Relaxed structures: Fr2Ni3Te4

Films of Fr2Ni3Te4 with (110) faces were cut to different thicknesses. Each has the bulk's composition, and bare surfaces. Indices refer to the conventional cell of the ordered crystal (Fmmm). The in-plane lattice was held at the bulk's, and all atoms relaxed.

Fr2Ni3Te4 (Fmmm), relaxed in PBEsol:
{"group": "Fmmm", "cell": {"a": 6.596, "b": 11.358, "c": 14.944}, "sites": [["Fr", "8i", 0, 0, 0.3504], ["Ni", "4a", 0, 0, 0], ["Ni", "8e", 0.25, 0.25, 0], ["Te", "16m", 0, 0.167, 0.1074]]}

Fr2Ni3Te4 (Fmmm), relaxed in r2SCAN+rVV10:
{"group": "Fmmm", "cell": {"a": 6.646, "b": 11.458, "c": 14.903}, "sites": [["Fr", "8i", 0, 0, 0.3489], ["Ni", "4a", 0, 0, 0], ["Ni", "8e", 0.25, 0.25, 0], ["Te", "16m", 0, 0.167, 0.1083]]}

The (110) surface of Fr2Ni3Te4 (Fmmm), 5.7 Å film, relaxed in r2SCAN:
18
Lattice="6.6545 0 0 0 15.5353 0 0 0 17.7575" pbc="T T F"
Fr 5.653 2.768 6.709
Fr 5.653 12.768 6.709
Ni 2.333 0 7.354
Te 2.623 6.355 7.353
Te 2.623 9.18 7.353
Ni 0.92 7.768 8.446
Ni 4.321 7.768 8.451
Te 2.325 1.947 8.618
Te 2.325 13.588 8.618
Te 5.952 5.821 9.139
Te 5.952 9.715 9.139
Ni 0.703 0 9.311
Ni 3.956 0 9.306
Te 5.654 1.412 10.405
Ni 5.944 7.768 10.403
Te 5.654 14.123 10.405
Fr 2.624 5 11.048
Fr 2.624 10.535 11.048

The (110) surface of Fr2Ni3Te4 (Fmmm), 5.7 Å film, relaxed in PBEsol:
18
Lattice="6.5676 0 0 0 14.9425 0 0 0 17.7575" pbc="T T F"
Fr 5.545 2.59 6.694
Fr 5.545 12.353 6.694
Ni 2.276 0 7.332
Te 2.615 6.052 7.409
Te 2.615 8.89 7.409
Ni 0.931 7.471 8.491
Ni 4.296 7.471 8.495
Te 2.265 1.936 8.62
Te 2.265 13.007 8.62
Te 5.903 5.536 9.137
Te 5.903 9.407 9.137
Ni 0.67 0 9.267
Ni 3.873 0 9.263
Te 5.554 1.419 10.348
Te 5.554 13.524 10.348
Ni 5.893 7.471 10.425
Fr 2.624 4.882 11.064
Fr 2.624 10.061 11.064

The (110) surface of Fr2Ni3Te4 (Fmmm), 5.7 Å film, relaxed in r2SCAN+rVV10:
18
Lattice="6.6243 0 0 0 14.9122 0 0 0 17.7575" pbc="T T F"
Fr 5.699 2.772 6.598
Fr 5.699 12.14 6.598
Ni 2.392 0 7.199
Te 2.538 6.039 7.485
Te 2.538 8.873 7.485
Te 2.387 1.937 8.471
Te 2.387 12.975 8.471
Ni 0.842 7.456 8.584
Ni 4.231 7.456 8.587
Ni 0.773 0 9.174
Ni 4.008 0 9.171
Te 5.852 5.519 9.287
Te 5.852 9.394 9.287
Te 5.701 1.417 10.273
Te 5.701 13.495 10.273
Ni 5.847 7.456 10.558
Fr 2.54 4.684 11.159
Fr 2.54 10.228 11.159

The (110) surface of Fr2Ni3Te4 (Fmmm), 8.6 Å film, relaxed in r2SCAN:
27
Lattice="6.6545 0 0 0 15.5353 0 0 0 20.6097" pbc="T T F"
Te 3.276 6.351 6.356
Te 3.276 9.184 6.356
Fr 5.101 2.558 7.305
Fr 5.101 12.977 7.305
Ni 1.587 7.768 7.48
Ni 4.965 7.768 7.494
Ni 1.641 0 8.243
Te 6.612 6.131 8.382
Te 6.612 9.404 8.382
Te 1.651 1.893 9.569
Te 1.651 13.642 9.569
Ni 3.3 0 10.305
Ni 6.627 0 10.305
Fr 3.3 5.524 10.305
Ni 6.627 7.768 10.305
Fr 3.3 10.011 10.305
Te 4.948 1.893 11.041
Te 4.948 13.642 11.041
Te 6.642 6.131 12.228
Te 6.642 9.404 12.228
Ni 4.958 0 12.366
Ni 1.634 7.768 13.115
Ni 5.012 7.768 13.13
Fr 1.498 2.558 13.304
Fr 1.498 12.977 13.304
Te 3.323 6.351 14.254
Te 3.323 9.184 14.254

The (110) surface of Fr2Ni3Te4 (Fmmm), 8.6 Å film, relaxed in PBEsol:
27
Lattice="6.5676 0 0 0 14.9425 0 0 0 20.6097" pbc="T T F"
Te 3.253 5.921 6.613
Te 3.253 9.022 6.613
Fr 4.971 2.401 7.295
Fr 4.971 12.541 7.295
Ni 1.651 7.471 7.655
Ni 4.857 7.471 7.664
Ni 1.609 0 8.259
Te 6.546 5.831 8.43
Te 6.546 9.112 8.43
Te 1.614 1.875 9.609
Te 1.614 13.068 9.609
Ni 3.256 0 10.305
Ni 6.54 0 10.305
Fr 3.256 5.277 10.305
Ni 6.54 7.471 10.305
Fr 3.256 9.666 10.305
Te 4.899 1.875 11.001
Te 4.899 13.068 11.001
Te 6.535 5.831 12.179
Te 6.535 9.112 12.179
Ni 4.904 0 12.351
Ni 1.656 7.471 12.945
Ni 4.862 7.471 12.954
Fr 1.542 2.401 13.314
Fr 1.542 12.541 13.314
Te 3.26 5.921 13.996
Te 3.26 9.022 13.996

The (110) surface of Fr2Ni3Te4 (Fmmm), 8.6 Å film, relaxed in r2SCAN+rVV10:
27
Lattice="6.6243 0 0 0 14.9122 0 0 0 20.6097" pbc="T T F"
Te 3.257 6.039 6.358
Te 3.257 8.873 6.358
Fr 5.039 2.393 7.289
Fr 5.039 12.519 7.289
Ni 1.577 7.456 7.484
Ni 4.941 7.456 7.498
Ni 1.634 0 8.235
Te 6.582 5.823 8.39
Te 6.582 9.089 8.39
Te 1.636 1.886 9.569
Te 1.636 13.026 9.569
Ni 3.285 0 10.305
Ni 6.597 0 10.305
Fr 3.285 5.348 10.305
Ni 6.597 7.456 10.305
Fr 3.285 9.564 10.305
Te 4.933 1.886 11.041
Te 4.933 13.026 11.041
Te 6.611 5.823 12.219
Te 6.611 9.089 12.219
Ni 4.935 0 12.375
Ni 1.628 7.456 13.111
Ni 4.993 7.456 13.125
Fr 1.53 2.393 13.32
Fr 1.53 12.519 13.32
Te 3.312 6.039 14.252
Te 3.312 8.873 14.252

The (110) surface of Fr2Ni3Te4 (Fmmm), 11.4 Å film, relaxed in r2SCAN:
36
Lattice="6.6545 0 0 0 15.5353 0 0 0 23.4619" pbc="T T F"
Te 3.148 6.357 6.687
Te 3.148 9.178 6.687
Fr 5.188 2.629 7.115
Fr 5.188 12.906 7.115
Ni 1.796 0 7.74
Ni 1.462 7.768 7.831
Ni 4.836 7.768 7.846
Te 6.486 6.128 8.73
Te 6.486 9.408 8.73
Te 1.811 1.894 9.071
Te 1.811 13.641 9.071
Ni 0.139 0 9.849
Ni 3.452 0 9.839
Fr 3.184 5.473 10.578
Fr 3.184 10.062 10.578
Ni 6.473 7.768 10.664
Te 5.115 1.586 10.851
Te 5.115 13.949 10.851
Te 6.461 6.181 12.611
Te 6.461 9.354 12.611
Ni 5.103 0 12.798
Fr 1.738 2.294 12.884
Fr 1.738 13.241 12.884
Ni 1.469 7.768 13.623
Ni 4.782 7.768 13.613
Te 3.11 5.874 14.391
Te 3.11 9.662 14.391
Te 5.09 1.64 14.732
Te 5.09 13.895 14.732
Ni 0.086 0 15.616
Ni 3.46 0 15.631
Ni 3.125 7.768 15.722
Fr 6.388 5.139 16.347
Fr 6.388 10.397 16.347
Te 1.774 1.411 16.775
Te 1.774 14.125 16.775

The (110) surface of Fr2Ni3Te4 (Fmmm), 11.4 Å film, relaxed in PBEsol:
36
Lattice="6.5676 0 0 0 14.9425 0 0 0 23.4619" pbc="T T F"
Te 3.116 6.05 6.782
Te 3.116 8.892 6.782
Fr 5.106 2.495 7.15
Fr 5.106 12.447 7.15
Ni 1.741 0 7.77
Ni 1.461 7.471 7.913
Ni 4.774 7.471 7.925
Te 6.413 5.837 8.786
Te 6.413 9.106 8.786
Te 1.768 1.88 9.116
Te 1.768 13.062 9.116
Ni 3.389 0 9.839
Ni 0.121 0 9.853
Fr 3.156 5.284 10.605
Fr 3.156 9.658 10.605
Ni 6.401 7.471 10.691
Te 5.032 1.578 10.848
Te 5.032 13.365 10.848
Te 6.393 5.893 12.614
Te 6.393 9.049 12.614
Ni 5.024 0 12.771
Fr 1.702 2.187 12.857
Fr 1.702 12.755 12.857
Ni 1.469 7.471 13.623
Ni 4.736 7.471 13.609
Te 3.089 5.591 14.346
Te 3.089 9.351 14.346
Te 5.012 1.634 14.676
Te 5.012 13.308 14.676
Ni 0.084 0 15.537
Ni 3.396 0 15.549
Ni 3.116 7.471 15.692
Fr 6.319 4.976 16.312
Fr 6.319 9.967 16.312
Te 1.742 1.421 16.679
Te 1.742 13.521 16.679

The (110) surface of Fr2Ni3Te4 (Fmmm), 11.4 Å film, relaxed in r2SCAN+rVV10:
36
Lattice="6.6243 0 0 0 14.9122 0 0 0 23.4619" pbc="T T F"
Te 3.084 6.045 6.766
Te 3.084 8.868 6.766
Fr 5.188 2.53 7.03
Fr 5.188 12.382 7.03
Ni 1.822 0 7.678
Ni 1.409 7.456 7.914
Ni 4.774 7.456 7.923
Te 6.417 5.823 8.824
Te 6.417 9.089 8.824
Te 1.833 1.898 8.998
Te 1.833 13.014 8.998
Ni 0.172 0 9.777
Ni 3.467 0 9.774
Fr 3.144 5.277 10.658
Fr 3.144 9.635 10.658
Te 5.125 1.588 10.774
Ni 6.412 7.456 10.75
Te 5.125 13.324 10.774
Ni 5.112 0 12.711
Te 6.398 5.868 12.688
Te 6.398 9.045 12.688
Fr 1.756 2.179 12.804
Fr 1.756 12.733 12.804
Ni 1.433 7.456 13.688
Ni 4.728 7.456 13.685
Te 3.066 5.558 14.463
Te 3.066 9.354 14.463
Te 5.106 1.633 14.638
Te 5.106 13.279 14.638
Ni 0.125 0 15.539
Ni 3.49 0 15.548
Ni 3.077 7.456 15.784
Fr 6.336 4.926 16.432
Fr 6.336 9.987 16.432
Te 1.815 1.411 16.696
Te 1.815 13.501 16.696
